Relaxed structures: P4/mmm NbIr(110) on Pa-3 ZnSe2(100)

5 cells of NbIr(110) on 2 of ZnSe2(100), with [2-21] along [011]; the film is strained by +3.0% and −1.6% in the plane and −0.7% along its normal. The learned potential PET-MAD placed the film on the substrate, for up to three pairs of terminations. DFT then relaxed up to 6 Å on each side of the interface, with the rest of the substrate held and the rest of the film rigid, and the same atoms of each slab alone.

The interface (30 Ir, 30 Nb, 64 Se and 32 Zn atoms), relaxed in r2SCAN+rVV10:
156
Lattice="6.2798 6.2798 0 -6.2798 6.2798 0 0 0 50.4" pbc="T T F"
Se -0.696 0.822 7.316
Se -2.44 3.956 7.313
Se 3.84 3.956 7.313
Se -0.696 7.102 7.316
Zn -0.212 3.19 8.284
Zn -2.92 6.321 8.278
Zn 3.36 6.321 8.278
Zn -0.212 9.47 8.284
Se 2.442 2.524 8.603
Se -5.579 5.669 8.605
Se 0.701 5.669 8.605
Se 2.442 8.804 8.603
Se -0.703 2.444 10.594
Se -2.431 5.583 10.594
Se 3.848 5.583 10.594
Se -0.703 8.723 10.594
Zn 3.076 3.109 11.11
Zn -6.205 6.249 11.113
Zn 0.075 6.249 11.113
Zn 3.076 9.389 11.11
Se 0.694 3.829 11.897
Se -3.827 6.971 11.895
Se 2.453 6.971 11.895
Se 0.694 10.109 11.897
Se -0.683 0.683 13.65
Se -2.457 3.823 13.65
Se 3.823 3.823 13.65
Se -0.683 6.963 13.65
Zn 0 3.14 14.333
Zn -3.14 6.28 14.333
Zn 3.14 6.28 14.333
Zn 0 9.42 14.333
Se 2.457 2.457 15.017
Se -5.597 5.597 15.017
Se 0.683 5.597 15.017
Se 2.457 8.736 15.017
Se -0.683 2.457 16.79
Se -2.457 5.596 16.79
Se 3.823 5.596 16.79
Se -0.683 8.737 16.79
Zn 0 0 17.473
Zn -3.14 3.14 17.473
Zn 3.14 3.14 17.473
Zn 0 6.28 17.473
Se 0.683 3.823 18.157
Se -3.823 6.963 18.157
Se 2.457 6.963 18.157
Se 0.683 10.103 18.157
Se -0.683 0.683 19.93
Se -2.457 3.823 19.93
Se 3.823 3.823 19.93
Se -0.683 6.963 19.93
Zn 0 3.14 20.613
Zn -3.14 6.28 20.613
Zn 3.14 6.28 20.613
Zn 0 9.42 20.613
Se 2.457 2.457 21.296
Se -5.597 5.597 21.296
Se 0.683 5.597 21.296
Se 2.457 8.736 21.296
Se -0.683 2.457 23.07
Se -2.457 5.596 23.07
Se 3.823 5.596 23.07
Se -0.683 8.737 23.07
Zn 0 0 23.753
Zn -3.14 3.14 23.753
Zn 3.14 3.14 23.753
Zn 0 6.28 23.753
Se 0.683 3.823 24.436
Se -3.823 6.963 24.436
Se 2.457 6.963 24.436
Se 0.683 10.103 24.436
Se -0.722 0.75 26.233
Se -2.462 3.847 26.18
Se -0.672 6.931 26.24
Se -2.437 10.084 26.185
Zn 0.039 3.237 26.792
Zn 3.067 6.189 26.986
Zn -3.051 6.288 26.983
Zn -0.074 9.334 27.038
Se -5.616 5.624 27.545
Se 2.464 8.736 27.534
Se 2.447 2.457 27.556
Se 0.619 5.552 27.65
Zn -2.508 3.356 29.397
Zn -2.558 9.808 29.382
Se -2.888 5.693 29.516
Se 3.532 5.874 29.488
Zn 5.805 6.53 29.515
Se -0.394 8.887 29.602
Se -0.336 2.613 29.949
Zn -1.181 6.869 30.635
Se 0.983 5.499 31.397
Se 2.526 2.614 31.509
Se 2.378 8.868 31.451
Se 0.744 11.793 31.53
Nb 0.113 3.3 32.674
Nb -3.186 4.835 32.796
Ir 2.823 4.612 33.057
Ir -0.872 5.915 33.062
Nb 5.055 5.981 33.111
Nb -1.789 8.472 33.095
Ir 0.448 9.76 33.052
Ir -2.179 2.211 33.173
Ir -4.662 7.205 33.154
Nb 1.644 7.173 33.227
Ir 2.319 2.787 35.006
Ir -1.477 4.055 35.022
Ir -5.296 5.335 35.009
Nb -2.781 6.547 35.045
Nb -0.185 1.592 35.051
Nb 0.977 5.158 35.117
Ir 3.448 6.574 35.095
Ir -0.169 7.814 35.061
Nb 2.293 9.237 35.127
Nb -1.486 10.357 35.119
Nb -2.141 8.444 37.05
Ir -2.125 2.17 37.057
Nb 0.399 3.419 37.096
Nb -3.371 4.712 37.093
Ir 2.901 4.685 37.084
Nb 5.428 5.947 37.067
Ir -0.863 5.955 37.056
Ir -4.638 7.2 37.061
Nb 1.645 7.201 37.096
Ir 0.389 9.71 37.077
Nb -0.24 1.547 39.094
Ir 2.272 2.8 39.082
Ir -1.496 4.056 39.082
Ir -5.264 5.312 39.082
Nb 1.016 5.314 39.094
Nb -2.752 6.57 39.094
Ir 3.527 6.568 39.082
Ir -0.24 7.824 39.082
Nb 2.272 9.082 39.094
Nb -1.496 10.338 39.094
Ir -2.126 2.174 41.127
Nb 0.391 3.43 41.082
Nb -3.377 4.686 41.082
Ir 2.898 4.686 41.127
Ir -0.87 5.942 41.127
Nb 5.415 5.942 41.082
Ir -4.638 7.198 41.127
Nb 1.647 7.198 41.082
Nb -2.121 8.454 41.082
Ir 0.386 9.71 41.127
Ir 2.276 2.8 43.037
Ir -1.491 4.056 43.037
Ir -5.259 5.312 43.037
Ir 3.532 6.568 43.037
Ir -0.235 7.824 43.037
Nb -0.237 1.551 43.095
Nb 1.019 5.319 43.095
Nb -2.749 6.575 43.095
Nb 2.275 9.087 43.095
Nb -1.493 10.343 43.095

The strained slab of P4/mmm NbIr(110) alone (30 Ir and 30 Nb atoms), relaxed in r2SCAN+rVV10:
60
Lattice="6.2798 6.2798 0 -6.2798 6.2798 0 0 0 24" pbc="T T F"
Nb 5.093 6.279 6.914
Nb 1.645 6.951 6.946
Nb 0.001 3.42 6.954
Nb -3.257 4.94 6.95
Nb -2.439 8.37 6.969
Ir 3.144 4.631 7.1
Ir -0.776 5.94 7.081
Ir -4.697 7.141 7.118
Ir 3.974 8.55 7.107
Ir 1.052 9.477 7.09
Nb -1.297 10.276 8.896
Ir 2.298 2.791 8.987
Ir -1.516 4.082 9.038
Nb 1.068 5.229 9.03
Ir -5.272 5.318 8.979
Ir 3.539 6.559 9.04
Ir -0.249 7.815 8.972
Nb -0.233 1.564 9.055
Nb -2.708 6.575 9.114
Nb 2.287 9.062 9.182
Ir -2.103 2.164 11.039
Nb 0.399 3.457 11.015
Ir 2.958 4.66 10.989
Ir -0.84 5.939 11.025
Nb 5.423 5.923 11.005
Ir -4.638 7.202 11.02
Nb -2.124 8.458 11
Ir 0.406 9.692 11.024
Nb -3.372 4.741 11.103
Nb 1.618 7.122 11.094
Nb -0.232 1.543 13.047
Ir 2.28 2.796 13.035
Ir -1.488 4.052 13.035
Ir -5.256 5.308 13.035
Nb 1.024 5.31 13.047
Nb -2.743 6.566 13.047
Ir 3.536 6.564 13.035
Ir -0.232 7.82 13.035
Nb 2.28 9.078 13.047
Nb -1.488 10.334 13.047
Nb 0.4 3.426 15.035
Nb -3.368 4.682 15.035
Nb 5.424 5.938 15.035
Nb 1.656 7.194 15.035
Nb -2.112 8.45 15.035
Ir -2.117 2.17 15.08
Ir 2.907 4.682 15.08
Ir -0.861 5.938 15.08
Ir -4.629 7.194 15.08
Ir 0.395 9.706 15.08
Nb -0.229 1.547 17.048
Ir 2.285 2.796 16.99
Ir -1.483 4.052 16.99
Ir -5.251 5.308 16.99
Nb 1.028 5.315 17.048
Nb -2.74 6.571 17.048
Ir 3.541 6.564 16.99
Ir -0.227 7.82 16.99
Nb 2.284 9.083 17.048
Nb -1.484 10.339 17.048
